Relaxed structures from a DFT study of the Σ29 (730)[001] symmetric tilt grain boundary in bcc Mo

They can include metastable forms and reference structures, such as a clean host or a free molecule. Learned potentials proposed many of the starting structures, and made any amorphous part.

One form of the boundary (Mo62), relaxed in r2SCAN:
62
Lattice="3.1508 0 0 1.5754 11.9978 0 0 0 26.1852" pbc="T T T"
Mo 2.602 8.344 0.095
Mo 1.039 3.325 0.367
Mo 4.179 10.412 0.872
Mo 2.61 5.396 1.249
Mo 1.024 0.449 1.641
Mo 1.037 7.496 2.115
Mo 2.604 2.483 2.429
Mo 2.61 9.579 2.97
Mo 1.031 4.57 3.274
Mo 4.168 11.612 3.761
Mo 2.612 6.671 4.156
Mo 1.023 1.649 4.512
Mo 4.199 8.742 5.03
Mo 2.6 3.725 5.291
Mo 2.621 10.811 5.904
Mo 1.054 5.86 6.154
Mo 2.583 0.79 6.664
Mo 2.612 7.927 7.103
Mo 0.986 2.915 7.272
Mo 4.28 9.952 7.965
Mo 2.714 4.995 8.065
Mo 2.343 2.132 9.223
Mo 3.944 7.045 9.23
Mo 2.261 11.963 9.542
Mo 1.991 4.964 10.414
Mo 3.612 9.893 10.492
Mo 0.575 2.855 11.176
Mo 2.116 7.854 11.408
Mo 2.146 0.731 11.845
Mo 3.666 5.789 12.333
Mo 2.124 10.732 12.587
Mo 2.125 3.654 13.187
Mo 3.687 8.673 13.459
Mo 0.547 1.586 13.965
Mo 2.116 6.602 14.341
Mo 3.702 11.549 14.733
Mo 3.689 4.502 15.207
Mo 2.122 9.514 15.521
Mo 2.116 2.418 16.062
Mo 3.695 7.428 16.367
Mo 0.558 0.386 16.854
Mo 2.114 5.326 17.249
Mo 3.703 10.348 17.605
Mo 0.527 3.256 18.123
Mo 2.127 8.273 18.384
Mo 2.105 1.187 18.996
Mo 3.672 6.137 19.246
Mo 2.144 11.208 19.757
Mo 2.114 4.071 20.196
Mo 3.741 9.083 20.364
Mo 0.446 2.046 21.058
Mo 2.013 7.003 21.158
Mo 0.782 4.953 22.323
Mo 2.383 9.866 22.315
Mo 2.466 0.035 22.635
Mo 2.735 7.033 23.507
Mo 1.114 2.105 23.584
Mo 4.151 9.142 24.269
Mo 2.61 4.144 24.5
Mo 2.581 11.267 24.938
Mo 1.06 6.209 25.426
Mo 2.602 1.266 25.68

One form of the boundary (Mo62), relaxed in r2SCAN:
62
Lattice="3.1508 0 0 1.5754 11.9978 0 0 0 26.1867" pbc="T T T"
Mo 1.824 3.586 0.113
Mo 1.821 10.575 0.418
Mo 3.382 5.618 0.905
Mo 1.826 0.678 1.3
Mo 1.813 7.654 1.656
Mo 3.413 2.748 2.173
Mo 3.389 9.729 2.435
Mo 1.836 4.817 3.047
Mo 1.843 11.864 3.298
Mo 3.374 6.794 3.808
Mo 1.825 1.932 4.248
Mo 1.775 8.919 4.416
Mo 3.492 3.955 5.108
Mo 3.501 10.997 5.209
Mo 3.157 1.046 6.374
Mo 3.129 8.123 6.364
Mo 1.469 5.957 6.692
Mo 2.823 3.889 7.637
Mo 2.775 10.958 7.557
Mo 1.36 8.849 8.319
Mo 1.327 1.85 8.553
Mo 2.931 6.725 8.991
Mo 4.451 11.782 9.477
Mo 1.335 4.728 9.733
Mo 2.91 9.647 10.33
Mo 2.898 2.668 10.605
Mo 1.333 7.58 11.109
Mo 1.327 0.597 11.486
Mo 2.912 5.545 11.878
Mo 4.475 10.495 12.351
Mo 1.332 3.51 12.667
Mo 2.902 8.412 13.206
Mo 2.905 1.423 13.512
Mo 1.344 6.38 13.998
Mo 2.9 11.32 14.393
Mo 2.913 4.344 14.75
Mo 1.313 9.25 15.267
Mo 1.337 2.269 15.529
Mo 2.89 7.181 16.141
Mo 2.883 0.133 16.391
Mo 1.353 5.204 16.901
Mo 2.901 10.066 17.341
Mo 2.951 3.078 17.509
Mo 1.234 8.043 18.202
Mo 1.225 1.001 18.302
Mo 1.597 3.875 19.458
Mo 1.569 10.952 19.468
Mo 3.257 6.04 19.786
Mo 1.951 1.04 20.65
Mo 1.903 8.109 20.731
Mo 3.366 3.149 21.412
Mo 3.399 10.148 21.647
Mo 1.795 5.272 22.084
Mo 0.275 0.215 22.57
Mo 3.392 7.27 22.827
Mo 1.816 2.35 23.424
Mo 1.828 9.329 23.698
Mo 3.393 4.418 24.202
Mo 3.4 11.401 24.579
Mo 1.814 6.453 24.972
Mo 0.251 1.502 25.444
Mo 3.394 8.488 25.76

One form of the boundary (Mo62), relaxed in r2SCAN:
62
Lattice="3.1508 0 0 1.5754 11.9978 0 0 0 26.2115" pbc="T T T"
Mo 2.724 7.054 0.013
Mo 1.136 2.035 0.338
Mo 4.301 9.125 0.871
Mo 2.715 4.119 1.153
Mo 2.695 11.17 1.71
Mo 1.157 6.215 2.025
Mo 2.698 1.176 2.433
Mo 2.729 8.306 2.94
Mo 1.12 3.314 3.148
Mo 4.326 10.342 3.83
Mo 2.787 5.386 4.022
Mo 1.013 0.322 4.708
Mo 1.101 7.463 4.933
Mo 2.575 2.444 5.052
Mo 1.575 4.635 6.121
Mo 3.151 9.568 6.121
Mo 0.576 2.444 7.189
Mo 2.05 7.463 7.308
Mo 2.138 0.322 7.533
Mo 3.515 5.386 8.219
Mo 1.975 10.342 8.411
Mo 2.031 3.314 9.093
Mo 3.572 8.306 9.301
Mo 0.453 1.176 9.808
Mo 1.994 6.215 10.216
Mo 3.607 11.17 10.531
Mo 3.587 4.119 11.088
Mo 2 9.125 11.37
Mo 2.014 2.035 11.903
Mo 3.578 7.054 12.228
Mo 0.44 0 12.673
Mo 2.002 4.944 13.119
Mo 3.59 9.962 13.444
Mo 0.425 2.873 13.977
Mo 2.011 7.879 14.259
Mo 2.031 0.828 14.815
Mo 3.569 5.783 15.131
Mo 2.028 10.822 15.539
Mo 1.997 3.692 16.046
Mo 3.606 8.683 16.253
Mo 0.4 1.656 16.936
Mo 1.939 6.612 17.128
Mo 3.713 11.676 17.814
Mo 3.626 4.534 18.039
Mo 2.151 9.553 18.158
Mo 1.575 2.43 19.226
Mo 3.151 7.363 19.226
Mo 4.151 9.553 20.295
Mo 2.676 4.534 20.414
Mo 2.589 11.676 20.639
Mo 1.211 6.612 21.325
Mo 2.751 1.656 21.517
Mo 2.696 8.683 22.199
Mo 1.154 3.692 22.407
Mo 4.273 10.822 22.914
Mo 2.732 5.783 23.322
Mo 1.119 0.828 23.637
Mo 1.14 7.879 24.194
Mo 2.726 2.873 24.476
Mo 2.712 9.962 25.009
Mo 1.149 4.944 25.334
Mo 2.71 0 25.779

One form of the boundary (Mo62), relaxed in r2SCAN:
62
Lattice="3.1508 0 0 1.5754 11.9978 0 0 0 26.1582" pbc="T T T"
Mo 3.545 8.998 0.017
Mo 1.97 4.04 0.45
Mo 1.965 11.055 0.823
Mo 3.547 6.101 1.267
Mo 1.96 1.134 1.665
Mo 1.988 8.172 2.097
Mo 3.537 3.203 2.48
Mo 3.544 10.23 2.913
Mo 1.967 5.278 3.348
Mo 0.394 0.306 3.693
Mo 3.658 7.34 4.14
Mo 1.932 2.388 4.564
Mo 1.875 9.424 5.016
Mo 3.353 4.384 5.375
Mo 3.596 11.521 5.739
Mo 0.395 1.491 6.552
Mo 2.758 7.49 6.56
Mo 1.233 5.522 7.374
Mo 2.565 10.383 7.738
Mo 2.663 3.426 8.096
Mo 1.144 8.387 8.549
Mo 1.294 1.341 8.972
Mo 2.757 6.305 9.42
Mo 4.33 11.277 9.765
Mo 1.181 4.231 10.199
Mo 2.749 9.202 10.632
Mo 2.775 2.173 11.015
Mo 1.172 7.133 11.448
Mo 1.184 0.102 11.846
Mo 2.753 5.056 12.29
Mo 4.333 10.038 12.663
Mo 1.182 2.999 13.096
Mo 2.756 7.958 13.529
Mo 2.761 0.942 13.902
Mo 1.179 5.897 14.346
Mo 2.766 10.863 14.744
Mo 2.738 3.826 15.177
Mo 1.19 8.795 15.559
Mo 1.182 1.768 15.993
Mo 2.759 6.72 16.427
Mo 4.332 11.691 16.772
Mo 1.069 4.658 17.22
Mo 2.794 9.61 17.643
Mo 2.851 2.573 18.096
Mo 1.373 7.614 18.454
Mo 1.13 0.477 18.818
Mo 1.968 4.508 19.64
Mo 4.331 10.507 19.631
Mo 3.493 6.476 20.453
Mo 2.161 1.615 20.817
Mo 2.063 8.572 21.175
Mo 3.582 3.611 21.628
Mo 3.432 10.657 22.051
Mo 1.969 5.693 22.499
Mo 0.396 0.721 22.844
Mo 3.545 7.766 23.278
Mo 1.977 2.796 23.712
Mo 1.951 9.825 24.094
Mo 3.554 4.864 24.527
Mo 3.542 11.896 24.925
Mo 1.973 6.941 25.369
Mo 0.393 1.959 25.742

The cleaved cell (Mo62), relaxed in r2SCAN:
62
Lattice="3.1508 0 0 1.5754 11.9978 0 0 0 39.1582" pbc="T T F"
Mo 1.206 5.367 7.051
Mo 2.788 10.359 7.443
Mo 2.783 3.488 7.721
Mo 1.213 8.465 8.094
Mo 1.206 1.394 8.53
Mo 2.785 6.319 8.883
Mo 4.364 11.31 9.275
Mo 1.207 4.248 9.772
Mo 2.783 9.197 10.159
Mo 2.784 2.175 10.543
Mo 1.206 7.138 10.965
Mo 1.205 0.104 11.387
Mo 2.777 5.072 11.83
Mo 4.364 10.053 12.2
Mo 1.205 3.017 12.638
Mo 2.789 7.979 13.054
Mo 2.781 0.965 13.438
Mo 1.2 5.924 13.874
Mo 2.789 10.878 14.281
Mo 2.76 3.849 14.716
Mo 1.214 8.819 15.092
Mo 1.204 1.786 15.527
Mo 2.781 6.742 15.951
Mo 4.354 11.709 16.305
Mo 1.087 4.682 16.75
Mo 2.815 9.624 17.182
Mo 2.866 2.591 17.63
Mo 1.386 7.629 17.987
Mo 1.148 0.495 18.351
Mo 1.97 4.525 19.171
Mo 4.344 10.529 19.168
Mo 3.495 6.497 19.986
Mo 2.162 1.633 20.356
Mo 2.066 8.593 20.704
Mo 3.583 3.632 21.157
Mo 3.432 10.679 21.589
Mo 1.971 5.713 22.026
Mo 0.4 0.747 22.377
Mo 3.545 7.788 22.817
Mo 1.976 2.819 23.248
Mo 1.948 9.857 23.625
Mo 3.549 4.889 24.061
Mo 3.54 11.923 24.46
Mo 1.964 6.965 24.884
Mo 0.401 1.992 25.282
Mo 3.544 9.031 25.713
Mo 1.971 4.061 26.13
Mo 1.96 11.091 26.521
Mo 3.539 6.132 26.957
Mo 1.962 1.15 27.346
Mo 1.964 8.183 27.772
Mo 3.542 3.22 28.198
Mo 3.539 10.247 28.624
Mo 1.967 5.282 29.009
Mo 0.389 0.329 29.387
Mo 3.537 7.388 29.886
Mo 1.964 2.402 30.289
Mo 1.957 9.476 30.631
Mo 3.538 4.551 31.068
Mo 3.535 11.557 31.452
Mo 1.96 6.451 31.722
Mo 0.387 1.439 32.108

The cleaved cell (Mo62), relaxed in r2SCAN:
62
Lattice="3.1508 0 0 1.5754 11.9978 0 0 0 39.1582" pbc="T T F"
Mo 1.16 5.35 6.832
Mo 2.734 3.52 7.528
Mo 1.17 8.375 8.036
Mo 1.16 1.431 8.374
Mo 2.74 6.39 8.676
Mo 4.315 11.39 9.118
Mo 1.161 4.276 9.568
Mo 2.738 9.258 9.861
Mo 2.736 2.225 10.36
Mo 1.16 7.176 10.804
Mo 1.162 0.138 11.157
Mo 2.732 5.13 11.611
Mo 4.322 10.094 11.972
Mo 1.165 3.045 12.441
Mo 2.748 8.024 12.827
Mo 2.736 0.999 13.234
Mo 1.159 5.954 13.68
Mo 2.749 10.918 14.057
Mo 2.722 3.895 14.504
Mo 1.176 8.862 14.871
Mo 1.161 1.811 15.319
Mo 2.752 6.784 15.733
Mo 4.318 11.747 16.104
Mo 1.044 4.711 16.547
Mo 2.782 9.664 16.958
Mo 2.82 2.619 17.412
Mo 1.37 7.655 17.766
Mo 1.108 0.529 18.152
Mo 1.967 4.558 18.964
Mo 4.317 10.548 18.954
Mo 3.491 6.532 19.773
Mo 2.167 1.665 20.144
Mo 2.06 8.626 20.506
Mo 3.586 3.662 20.95
Mo 3.436 10.713 21.379
Mo 1.973 5.745 21.818
Mo 0.406 0.776 22.171
Mo 3.55 7.818 22.602
Mo 1.987 2.847 23.041
Mo 1.956 9.883 23.424
Mo 3.56 4.915 23.85
Mo 3.551 11.954 24.257
Mo 1.975 6.989 24.676
Mo 0.414 2.009 25.072
Mo 3.558 9.054 25.496
Mo 1.987 4.088 25.933
Mo 1.975 11.115 26.317
Mo 3.556 6.149 26.742
Mo 1.982 1.186 27.161
Mo 1.982 8.21 27.553
Mo 3.559 3.231 27.976
Mo 3.56 10.273 28.405
Mo 1.985 5.304 28.832
Mo 0.41 0.33 29.207
Mo 3.557 7.381 29.602
Mo 1.982 2.442 30.091
Mo 1.984 9.453 30.494
Mo 3.559 4.521 30.835
Mo 3.562 11.594 31.274
Mo 1.983 6.618 31.656
Mo 0.408 1.495 31.921
Mo 3.561 8.492 32.326
